Relaxed crystal structures

In3AsSe2S (Pmn21), relaxed in r2SCAN+rVV10:
{"group": "Pmn2_1", "cell": {"a": 4.116, "b": 16.499, "c": 5.856}, "sites": [["In", "2a", 0, 0.0679, 0], ["In", "2a", 0, 0.5658, 0.0231], ["In", "2a", 0, 0.8007, 0.0222], ["As", "2a", 0, 0.9323, 0.7688], ["Se", "2a", 0, 0.4264, 0.8072], ["Se", "2a", 0, 0.6832, 0.7476], ["S", "2a", 0, 0.1975, 0.7792]]}

In3AsSe2S (Cm), relaxed in r2SCAN+rVV10:
{"group": "Cm", "cell": {"a": 13.69, "b": 4.145, "c": 7.185, "beta": 99.97}, "sites": [["In", "2a", 0.2475, 0, 0.7525], ["In", "2a", 0.5061, 0, 0.4779], ["In", "2a", 0.7309, 0, 0.2462], ["As", "2a", 0.3116, 0, 0.4337], ["Se", "2a", 0.0543, 0, 0.7103], ["Se", "2a", 0.8232, 0, 0.9512], ["S", "2a", 0.5525, 0, 0.1697]]}
